Relaxed structures from a DFT study of a vacancy of Ga next to interstitial H in InGaAs2 (P-4m2)

They can include metastable forms and reference structures, such as a clean host or a free molecule. Learned potentials proposed many of the starting structures, and made any amorphous part.

A periodic cell (As128Ga63HIn64, charge -2), relaxed in DD-r2SCAN (8% exact exchange):
256
Lattice="-16.5781 0 11.8196 16.5781 0 11.8196 0 16.5781 -11.8196" pbc="T T T"
As -0.002 14.526 -10.246
Ga -2.055 14.512 -8.861
As 2.072 16.309 -7.361
In 0 8.275 -5.897
In -4.144 12.434 -5.911
In -0.005 12.428 -5.907
As 0.006 6.209 -4.297
As -4.145 10.36 -4.315
As -0.001 10.356 -4.31
As 4.144 10.356 -4.31
As -8.289 14.506 -4.315
As -4.144 14.51 -4.322
As -0.012 14.505 -4.313
As 4.155 14.505 -4.313
As 8.287 14.51 -4.321
Ga -6.219 10.361 -2.955
Ga -6.213 14.508 -2.959
Ga -2.076 14.497 -2.951
Ga 2.072 14.508 -2.962
Ga 6.219 14.497 -2.951
Ga 10.356 14.508 -2.959
Ga -2.07 6.201 -2.938
Ga 2.072 6.182 -2.909
Ga 2.072 10.347 -2.944
Ga -2.074 10.351 -2.948
Ga 6.217 10.351 -2.948
Ga -10.362 14.518 -2.948
As -2.067 8.284 -1.587
As 2.072 8.281 -1.581
As -6.218 12.435 -1.594
As -2.076 12.427 -1.589
As 2.072 12.433 -1.598
As 6.22 12.427 -1.589
As -10.374 16.576 -1.586
In -8.29 8.291 -0.001
In -4.143 8.282 0.003
In 0.002 8.257 0.023
In 4.142 8.257 0.023
In 8.286 8.282 0.003
In -12.432 12.449 0.004
In -8.291 12.442 0.004
In -4.148 12.431 0.005
In 0.001 12.429 0.002
In 4.142 12.429 0.002
In 8.291 12.431 0.005
In 12.435 12.442 0.004
In -0.02 0.134 0.072
In -0.008 4.033 0.099
In 4.151 4.033 0.099
As -4.179 2.077 1.59
As -8.292 6.216 1.593
As -4.142 6.213 1.594
As 0.018 6.198 1.606
As 4.125 6.198 1.607
As 8.285 6.213 1.594
As -12.435 10.36 1.591
As -8.291 10.363 1.595
As -4.144 10.359 1.598
As 0.002 10.359 1.593
As 4.141 10.359 1.593
As 8.287 10.359 1.598
As 12.434 10.363 1.595
As -12.433 14.526 1.574
As -8.296 14.514 1.594
As -4.143 14.511 1.591
As 0.001 14.51 1.59
As 4.142 14.51 1.59
As 8.286 14.511 1.591
As 12.44 14.514 1.594
As 0.142 2.067 1.771
As 4.001 2.067 1.771
Ga -2.03 2.098 2.839
Ga -6.213 6.212 2.949
Ga -14.506 14.394 2.921
Ga -6.221 14.513 2.949
Ga 10.365 14.513 2.949
Ga -2.053 6.2 2.952
Ga 6.196 6.2 2.952
Ga -10.367 10.357 2.957
Ga -6.218 10.36 2.956
Ga -2.066 10.36 2.96
Ga 2.072 10.371 2.965
Ga 6.209 10.359 2.96
Ga 10.361 10.36 2.956
Ga -10.38 14.512 2.958
Ga -2.07 14.511 2.955
Ga 2.072 14.517 2.958
Ga 6.214 14.511 2.955
Ga 2.072 6.163 3.05
H 2.072 0.919 3.533
As 2.072 3.995 4.14
As -2.091 0.028 4.277
As -6.218 4.145 4.316
As -2.058 4.134 4.303
As 6.202 4.133 4.303
As -10.365 8.283 4.319
As -6.217 8.286 4.315
As -2.067 8.287 4.312
As 2.072 8.311 4.314
As 6.21 8.287 4.312
As 10.361 8.286 4.315
As -14.506 12.366 4.321
As -10.361 12.43 4.314
As -6.217 12.436 4.312
As -2.069 12.439 4.317
As 2.072 12.449 4.317
As 6.212 12.439 4.317
As 10.361 12.436 4.312
As 14.504 12.43 4.314
In 0.112 4.197 5.803
In 4.031 4.197 5.803
In -8.292 0.003 5.912
In -4.137 0.004 5.891
In -0.07 0.017 5.926
In 4.214 0.017 5.926
In -12.435 4.138 5.926
In -8.286 4.145 5.91
In -4.117 4.148 5.886
In 8.261 4.148 5.886
In 12.429 4.145 5.91
In -12.435 8.275 5.923
In -8.288 8.284 5.912
In -4.136 8.288 5.904
In 0.008 8.292 5.912
In 4.135 8.292 5.912
In 8.279 8.288 5.904
In 12.432 8.284 5.912
In -12.429 12.428 5.912
In -8.29 12.434 5.909
In -4.145 12.437 5.908
In 0.003 12.446 5.919
In 4.141 12.446 5.919
In 8.288 12.437 5.908
As -12.438 2.074 7.526
As -8.289 2.075 7.506
As -4.14 2.076 7.491
As 0.004 2.126 7.462
As 4.139 2.126 7.462
As 8.283 2.076 7.491
As 12.432 2.075 7.506
As -12.44 6.209 7.523
As -8.293 6.215 7.51
As -4.143 6.215 7.496
As -0.004 6.211 7.493
As 4.148 6.211 7.493
As 8.286 6.215 7.497
As 12.436 6.215 7.51
As -8.29 10.36 7.504
As -4.145 10.362 7.501
As -0.001 10.369 7.506
As 4.145 10.369 7.506
As 8.289 10.362 7.501
As -4.145 14.506 7.504
As 0.005 14.514 7.518
As 4.138 14.514 7.518
Ga -2.054 2.083 8.835
Ga 2.072 2.071 8.825
Ga 6.197 2.083 8.836
Ga 2.072 6.227 8.844
Ga -14.506 2.076 8.917
Ga -10.357 2.076 8.883
Ga -6.207 2.074 8.855
Ga 10.35 2.074 8.855
Ga 14.5 2.076 8.883
Ga -10.364 6.201 8.882
Ga -6.211 6.217 8.858
Ga -2.065 6.221 8.852
Ga 6.208 6.221 8.852
Ga 10.354 6.217 8.858
Ga -6.216 10.361 8.865
Ga -2.073 10.368 8.866
Ga 2.072 10.374 8.869
Ga 6.216 10.368 8.866
Ga -2.073 14.518 8.872
Ga 2.072 14.543 8.903
As -6.214 0.001 10.221
As -2.068 0.007 10.209
As 2.072 0.007 10.211
As 6.211 0.007 10.21
As 10.357 0.001 10.221
As -10.385 4.142 10.248
As -6.214 4.147 10.219
As -2.071 4.147 10.216
As 2.072 4.145 10.204
As 6.214 4.147 10.216
As 10.357 4.147 10.219
As 14.529 4.143 10.248
As -10.367 8.284 10.233
As -6.218 8.289 10.225
As -2.075 8.291 10.222
As 2.072 8.293 10.222
As 6.218 8.291 10.222
As 10.362 8.289 10.225
As -6.217 12.435 10.226
As -2.075 12.437 10.225
As 2.072 12.442 10.23
As 6.218 12.437 10.225
As -2.061 16.576 10.233
As -14.506 4.133 10.29
In -8.294 0.012 11.813
In -4.138 0.004 11.809
In 0.001 0.002 11.808
In 4.142 0.002 11.808
In 8.281 0.004 11.809
In 12.437 0.012 11.813
In -8.293 4.141 11.811
In -4.141 4.145 11.812
In 0.005 4.144 11.804
In 4.138 4.144 11.804
In 8.284 4.145 11.812
In 12.436 4.141 11.811
In -4.144 8.291 11.819
In -0.001 8.29 11.815
In 4.144 8.29 11.815
In -0.003 12.449 11.823
In -12.415 0.134 11.891
As -8.256 2.077 13.41
As -4.126 2.074 13.41
As 0.006 2.074 13.407
As 4.137 2.074 13.407
As 8.27 2.074 13.41
As -4.142 6.216 13.412
As 0.001 6.212 13.408
As 4.142 6.212 13.408
As 0 10.36 13.41
Ga -10.405 2.097 14.659
Ga -6.201 2.077 14.765
Ga -2.061 2.074 14.773
Ga 2.072 2.07 14.775
Ga 6.205 2.074 14.773
Ga 10.344 2.077 14.765
Ga -6.222 6.212 14.768
Ga -2.069 6.212 14.774
Ga 2.072 6.197 14.775
Ga 6.213 6.212 14.774
Ga 2.072 10.317 14.774
Ga -2.068 10.357 14.776
As -10.344 0.028 16.097
As -6.209 0.004 16.133
As -2.066 0.004 16.139
As 2.072 0.005 16.143
As 6.209 0.003 16.139
As 10.352 0.004 16.133
As -6.217 4.145 16.135
As -2.068 4.143 16.14
As 2.072 4.135 16.144
As 6.211 4.143 16.14
As -2.069 8.283 16.139
As 2.072 8.259 16.142
In -8.298 0.004 17.711
In -4.143 0.003 17.731
In 0.001 0.01 17.746
In 4.142 0.01 17.746
In 0 4.138 17.746
As 0.003 2.074 19.345
As 2.072 0.013 22.102

A periodic cell (As128Ga63HIn64, charge -1, net moment 1 μB), relaxed in r2SCAN:
256
Lattice="-16.6122 0 11.8448 16.6122 0 11.8448 0 16.6122 -11.8448" pbc="T T T"
As -0.004 14.538 -10.245
Ga -2.082 14.535 -8.879
In -0.006 12.459 -5.926
In 4.154 12.456 -5.918
In 0.001 16.608 -5.927
As -4.162 10.358 -4.353
As -0.006 6.23 -4.331
As -0.001 10.383 -4.325
As 4.157 10.38 -4.314
As -8.309 14.54 -4.318
As -4.154 14.538 -4.32
As -0.003 14.534 -4.324
As 4.151 14.535 -4.323
As 8.303 14.532 -4.318
Ga 2.07 6.23 -2.963
Ga -2.093 10.374 -2.98
Ga 2.073 10.383 -2.96
Ga -10.384 14.538 -2.958
Ga -6.231 14.54 -2.955
Ga -2.08 14.536 -2.959
Ga 2.074 14.535 -2.962
Ga 6.228 14.533 -2.958
Ga 10.381 14.532 -2.955
Ga 6.236 10.379 -2.943
As -2.089 8.298 -1.617
As 2.07 8.306 -1.598
As -6.231 12.456 -1.603
As -2.084 12.451 -1.607
As 2.073 12.459 -1.596
As 6.228 12.461 -1.592
As -2.08 16.61 -1.593
As 2.076 16.61 -1.597
In -0.015 4.156 -0.009
In 4.148 4.155 0.007
In -4.164 8.304 -0.014
In -0.015 8.303 -0.009
In 4.148 8.304 0.007
In -12.455 12.458 -0.003
In -8.307 12.457 -0.003
In -4.157 12.454 -0.003
In -0.009 12.456 -0.003
In 4.15 12.456 0.005
In 8.302 12.452 0.014
In 12.457 12.457 0.016
In 8.295 8.263 0.093
As -4.158 2.084 1.595
As -0.01 2.08 1.595
As 4.148 2.077 1.603
As -8.294 6.23 1.591
As -4.155 6.23 1.592
As -0.011 6.23 1.596
As 4.136 6.23 1.603
As -12.453 10.379 1.595
As -8.305 10.376 1.594
As -4.158 10.375 1.594
As -0.01 10.379 1.595
As 4.148 10.383 1.603
As 8.313 10.396 1.62
As 12.433 10.406 1.636
As -12.458 14.533 1.599
As -8.307 14.528 1.599
As -4.156 14.525 1.6
As -0.004 14.533 1.6
As 4.155 14.538 1.599
As 8.305 14.543 1.599
As 12.456 14.547 1.6
As 8.351 6.23 1.719
Ga -6.232 2.088 2.962
Ga -2.085 2.079 2.961
Ga 2.07 2.081 2.958
Ga 6.233 2.09 2.966
Ga -10.361 6.23 2.962
Ga -6.226 6.23 2.962
Ga -2.085 6.23 2.962
Ga 2.065 6.23 2.964
Ga 6.238 6.23 2.951
Ga -14.529 10.38 2.96
Ga -10.378 10.38 2.961
Ga -6.232 10.372 2.962
Ga -2.085 10.38 2.961
Ga 2.07 10.378 2.958
Ga 6.233 10.369 2.966
Ga -14.535 14.536 2.959
Ga -10.381 14.537 2.966
Ga -6.233 14.517 2.967
Ga -2.082 14.536 2.965
Ga 2.077 14.536 2.959
Ga 6.232 14.534 2.966
Ga 10.379 14.554 2.967
Ga 10.36 10.353 3.071
As 10.354 8.162 4.121
As -2.082 0.003 4.326
As 2.076 0 4.32
As -6.232 4.159 4.33
As -2.083 4.155 4.328
As 2.072 4.153 4.327
As 6.235 4.156 4.335
As -10.38 8.304 4.329
As -6.232 8.3 4.33
As -2.083 8.304 4.328
As 2.072 8.306 4.327
As 6.235 8.303 4.335
As -6.232 12.441 4.328
As -14.535 12.457 4.325
As -10.383 12.455 4.326
As -2.082 12.456 4.326
As 2.076 12.459 4.32
As 6.231 12.458 4.325
As 10.378 12.495 4.33
As 14.529 12.456 4.323
As -6.234 16.576 4.33
In 8.411 4.141 5.836
In 12.326 4.155 5.829
In 8.411 8.318 5.836
In 12.326 8.304 5.829
In -8.308 0.003 5.928
In -4.157 0.005 5.93
In 4.156 0 5.919
In 8.308 0 5.93
In -12.459 4.153 5.929
In -8.307 4.157 5.935
In -4.157 4.154 5.934
In -0.003 4.154 5.925
In 4.163 4.151 5.917
In -12.459 8.306 5.929
In -8.307 8.302 5.935
In -4.157 8.305 5.934
In -0.003 8.306 5.925
In 4.163 8.308 5.917
In 16.595 8.309 5.919
In -8.308 12.456 5.928
In -4.158 12.454 5.93
In 0.001 12.463 5.918
In 4.156 12.46 5.919
In 8.308 12.459 5.93
In 12.45 12.457 5.927
As -12.455 2.08 7.531
As -8.305 2.078 7.531
As -4.157 2.079 7.535
As 0.007 2.071 7.516
As 4.155 2.075 7.519
As 8.307 2.094 7.501
As 12.45 2.101 7.492
As -12.456 6.23 7.531
As -8.303 6.23 7.539
As -4.159 6.23 7.536
As -0.001 6.23 7.527
As 4.156 6.23 7.515
As 8.314 6.23 7.458
As 12.436 6.23 7.459
As -8.306 10.381 7.531
As -4.157 10.38 7.535
As 0.007 10.388 7.516
As 4.154 10.384 7.519
As 8.307 10.365 7.501
As -4.154 14.534 7.525
As -0.003 14.537 7.521
As 4.151 14.536 7.522
Ga 6.261 6.23 8.843
Ga 10.373 6.23 8.837
Ga 14.503 6.23 8.843
Ga -14.539 2.076 8.885
Ga -10.376 2.08 8.901
Ga -6.235 2.083 8.906
Ga -2.066 2.069 8.879
Ga 2.083 2.073 8.881
Ga 6.242 2.08 8.869
Ga 10.38 2.075 8.864
Ga 14.52 2.085 8.865
Ga -10.38 6.23 8.907
Ga -6.229 6.23 8.916
Ga -2.078 6.23 8.892
Ga 2.086 6.23 8.879
Ga -6.235 10.376 8.906
Ga -2.066 10.39 8.879
Ga 2.083 10.386 8.881
Ga 6.242 10.379 8.869
Ga 10.38 10.384 8.864
Ga -2.08 14.535 8.886
Ga 2.074 14.537 8.883
As 6.231 0.005 10.24
As 10.381 0.003 10.242
As -2.068 4.139 10.241
As -14.542 4.153 10.247
As 2.084 4.151 10.242
As 6.238 4.16 10.228
As 10.381 4.158 10.225
As 14.524 4.161 10.228
As -2.068 8.32 10.241
As 2.084 8.308 10.242
As 6.238 8.3 10.228
As 10.381 8.302 10.225
As 2.076 12.461 10.248
As 6.231 12.455 10.241
As -10.385 -0.002 10.253
As -6.232 0 10.258
As -10.374 4.156 10.272
As -6.262 4.153 10.28
As -10.374 8.303 10.271
As -6.262 8.306 10.28
As -6.232 12.459 10.258
As -2.08 12.461 10.252
In -12.463 0.003 11.85
In -0.001 -0.002 11.846
In 4.157 0.001 11.842
In 8.305 0.003 11.842
In 12.455 0.005 11.842
In 16.603 0.003 11.842
In -4.153 4.075 11.829
In 0.01 4.145 11.843
In 4.168 4.154 11.833
In 8.312 4.154 11.83
In 12.448 4.156 11.83
In 0.01 8.314 11.843
In 4.168 8.305 11.833
In 8.312 8.305 11.83
In -4.153 8.384 11.829
In -0.001 12.461 11.846
In -8.31 0.007 11.859
In -4.155 0.002 11.861
In -8.317 4.196 11.938
As -3.875 6.229 13.29
As 0.005 2.074 13.446
As 4.159 2.08 13.44
As 8.307 2.083 13.439
As 0.076 6.23 13.435
As 4.187 6.23 13.437
As 0.005 10.385 13.446
As -8.3 2.063 13.465
As -4.18 2.053 13.481
H -5.059 6.229 14.224
Ga -2.08 2.086 14.8
Ga 2.083 2.079 14.805
Ga 6.234 2.08 14.806
Ga -1.953 6.23 14.83
Ga 2.126 6.23 14.808
Ga -2.08 10.373 14.8
Ga -6.252 2.106 14.916
As -6.258 4.296 15.966
As -10.382 0.001 16.17
As -2.083 0.004 16.168
As 2.077 0.002 16.17
As 6.229 0.004 16.171
As 10.38 0.018 16.172
As -2.099 4.152 16.178
As 2.077 4.154 16.173
As 6.232 4.155 16.174
As -2.099 8.307 16.178
As 2.076 8.305 16.173
In -4.162 0.002 17.772
In -0.006 0 17.763
In 4.154 0.003 17.771
In -0.017 4.15 17.764
As -0.001 2.076 19.364
As -2.084 0.008 22.082
As 2.073 0 22.093

A periodic cell (As128Ga63HIn64, charge -2), relaxed in r2SCAN:
256
Lattice="-16.6122 0 11.8448 16.6122 0 11.8448 0 16.6122 -11.8448" pbc="T T T"
As -0.002 14.557 -10.267
Ga -2.059 14.542 -8.88
As 2.076 16.338 -7.375
In 0 8.292 -5.909
In -4.153 12.46 -5.923
In -0.005 12.454 -5.92
As 0.006 6.222 -4.304
As -4.154 10.382 -4.324
As -0.001 10.377 -4.318
As 4.153 10.377 -4.318
As -8.306 14.537 -4.323
As -4.152 14.54 -4.33
As -0.012 14.534 -4.321
As 4.164 14.535 -4.321
As 8.304 14.54 -4.33
Ga -6.232 10.383 -2.961
Ga -2.078 10.372 -2.955
Ga 2.076 10.368 -2.95
Ga 6.23 10.372 -2.955
Ga -10.383 14.548 -2.954
Ga -6.226 14.538 -2.965
Ga -2.08 14.526 -2.957
Ga 2.076 14.538 -2.968
Ga 6.232 14.526 -2.957
Ga 10.378 14.538 -2.965
Ga -2.075 6.214 -2.944
Ga 2.076 6.194 -2.915
As -2.072 8.301 -1.591
As 2.076 8.298 -1.585
As -6.231 12.461 -1.598
As -2.081 12.452 -1.593
As 2.076 12.459 -1.602
As 6.233 12.452 -1.593
In -8.308 8.308 -0.001
In -4.152 8.299 0.003
In 0.002 8.274 0.023
In 4.15 8.274 0.023
In 8.303 8.299 0.003
In -12.458 12.475 0.004
In -8.308 12.467 0.004
In -4.157 12.456 0.006
In 0.001 12.454 0.002
In 4.151 12.454 0.002
In 8.308 12.456 0.006
In 12.46 12.467 0.004
In -0.02 0.136 0.073
In -0.009 4.041 0.1
In 4.16 4.041 0.1
As -4.187 2.081 1.595
As -8.31 6.229 1.597
As -4.15 6.226 1.599
As 0.018 6.211 1.611
As 4.134 6.211 1.611
As 8.302 6.226 1.599
As -12.46 10.381 1.595
As -8.308 10.384 1.6
As -4.152 10.38 1.603
As 0.002 10.38 1.597
As 4.15 10.38 1.597
As 8.304 10.38 1.603
As 12.46 10.384 1.6
As -8.314 14.544 1.599
As -4.152 14.541 1.596
As 0.001 14.54 1.594
As 4.151 14.54 1.594
As 8.303 14.541 1.596
As 12.466 14.544 1.599
As -12.459 14.557 1.578
As 0.145 2.073 1.779
As 4.007 2.073 1.779
Ga -2.034 2.103 2.845
Ga -14.536 14.421 2.927
Ga -6.226 6.225 2.955
Ga -2.057 6.213 2.958
Ga 6.209 6.213 2.958
Ga -10.388 10.378 2.963
Ga -6.231 10.381 2.963
Ga -2.07 10.381 2.966
Ga 2.076 10.392 2.971
Ga 6.222 10.381 2.966
Ga 10.383 10.381 2.963
Ga -10.402 14.542 2.965
Ga -6.234 14.543 2.956
Ga -2.075 14.541 2.962
Ga 2.076 14.547 2.964
Ga 6.226 14.541 2.962
Ga 10.386 14.543 2.956
Ga 2.076 6.176 3.057
H 2.076 0.915 3.542
As 2.076 4.001 4.144
As -2.095 0.028 4.284
As -2.062 4.142 4.312
As 6.214 4.142 4.311
As -6.23 4.154 4.324
As -10.387 8.3 4.328
As -6.23 8.303 4.323
As -2.071 8.304 4.321
As 2.076 8.327 4.322
As 6.222 8.304 4.32
As 10.382 8.303 4.323
As -14.536 12.39 4.329
As -10.382 12.456 4.322
As -6.23 12.462 4.32
As -2.073 12.464 4.325
As 2.076 12.475 4.326
As 6.225 12.464 4.325
As 10.382 12.462 4.32
As 14.534 12.456 4.322
In 0.114 4.205 5.814
In 4.038 4.205 5.814
In -8.309 0.003 5.924
In -4.145 0.004 5.904
In -0.072 0.017 5.939
In 4.224 0.017 5.939
In -12.46 4.147 5.939
In -8.303 4.154 5.923
In -4.126 4.156 5.899
In 8.277 4.156 5.899
In 12.454 4.154 5.923
In -12.46 8.292 5.936
In -8.305 8.301 5.924
In -4.144 8.306 5.916
In 0.008 8.309 5.925
In 4.143 8.309 5.925
In 8.296 8.305 5.916
In 12.457 8.301 5.924
In -12.455 12.454 5.925
In -8.307 12.46 5.922
In -4.153 12.463 5.921
In 0.003 12.472 5.932
In 4.149 12.472 5.932
In 8.305 12.463 5.921
As -12.464 2.078 7.543
As -8.305 2.079 7.523
As -4.148 2.081 7.508
As 0.004 2.131 7.478
As 4.148 2.132 7.478
As 8.3 2.081 7.508
As 12.457 2.079 7.523
As -12.466 6.222 7.54
As -8.31 6.228 7.527
As -4.151 6.228 7.513
As -0.004 6.223 7.509
As 4.156 6.223 7.509
As 8.303 6.228 7.513
As 12.462 6.228 7.527
As -8.306 10.382 7.521
As -4.154 10.383 7.518
As -0.001 10.39 7.523
As 4.153 10.39 7.523
As 8.306 10.383 7.518
As -4.154 14.537 7.522
As 0.005 14.544 7.536
As 4.147 14.544 7.536
Ga 2.076 2.075 8.844
Ga -14.536 2.081 8.936
Ga -10.378 2.08 8.902
Ga -6.22 2.078 8.874
Ga -2.058 2.087 8.854
Ga 6.21 2.087 8.854
Ga 10.372 2.078 8.874
Ga 14.53 2.08 8.902
Ga -10.386 6.214 8.901
Ga -6.223 6.23 8.877
Ga -2.069 6.234 8.871
Ga 2.076 6.24 8.863
Ga 6.221 6.234 8.871
Ga 10.375 6.229 8.877
Ga -6.228 10.383 8.884
Ga -2.077 10.389 8.885
Ga 2.076 10.395 8.888
Ga 6.229 10.389 8.884
Ga -2.077 14.548 8.891
Ga 2.076 14.573 8.922
As -6.227 0.001 10.241
As -2.072 0.007 10.23
As 2.076 0.007 10.232
As 6.224 0.007 10.23
As 10.379 0.001 10.242
As -6.227 4.155 10.24
As -2.075 4.156 10.236
As 2.076 4.153 10.225
As 6.227 4.155 10.236
As 10.378 4.155 10.24
As -6.231 8.306 10.246
As -2.079 8.308 10.243
As 2.076 8.31 10.243
As 6.231 8.308 10.243
As 10.383 8.306 10.246
As -6.23 12.461 10.247
As -2.079 12.462 10.246
As 6.231 12.462 10.246
As -10.396 -0.001 10.255
As -14.536 4.141 10.312
As -10.407 4.151 10.269
As 14.559 4.151 10.269
As -10.389 8.301 10.253
As 2.076 12.468 10.251
In -8.311 0.012 11.838
In -4.146 0.004 11.834
In 0.001 0.001 11.833
In 4.151 0.001 11.833
In 8.298 0.004 11.834
In 12.463 0.012 11.838
In -8.309 4.149 11.836
In 12.461 4.149 11.836
In -4.149 4.154 11.837
In 0.005 4.153 11.829
In 4.146 4.153 11.829
In 8.301 4.154 11.837
In -4.152 8.308 11.844
In -0.001 8.307 11.84
In 4.153 8.307 11.84
In -0.003 12.475 11.849
In -12.441 0.136 11.918
As -8.274 2.081 13.439
As -4.135 2.078 13.439
As 0.006 2.078 13.436
As 4.146 2.078 13.436
As 8.287 2.078 13.439
As -4.151 6.229 13.442
As 0.001 6.225 13.438
As 4.15 6.225 13.438
As 0 10.381 13.44
Ga -10.427 2.102 14.69
Ga -6.214 2.081 14.796
Ga -2.065 2.078 14.804
Ga 2.076 2.075 14.807
Ga 6.217 2.078 14.804
Ga 10.366 2.081 14.796
Ga -6.234 6.225 14.8
Ga -2.074 6.224 14.805
Ga 2.076 6.21 14.806
Ga 6.226 6.224 14.805
Ga 2.076 10.337 14.806
Ga -2.072 10.378 14.808
As -10.366 0.028 16.129
As -6.222 0.004 16.166
As -2.07 0.004 16.172
As 2.076 0.006 16.176
As 6.222 0.004 16.172
As 10.374 0.004 16.166
As 2.076 4.143 16.177
As -6.23 4.154 16.169
As -2.072 4.152 16.174
As 6.224 4.152 16.174
As -2.074 8.3 16.172
As 2.076 8.275 16.176
In -8.316 0.004 17.749
In -4.152 0.003 17.769
In 0.001 0.01 17.784
In 4.151 0.01 17.784
In 0 4.147 17.784
As 0.003 2.078 19.388
As -2.064 -0.001 22.1
As 2.076 0.013 22.149
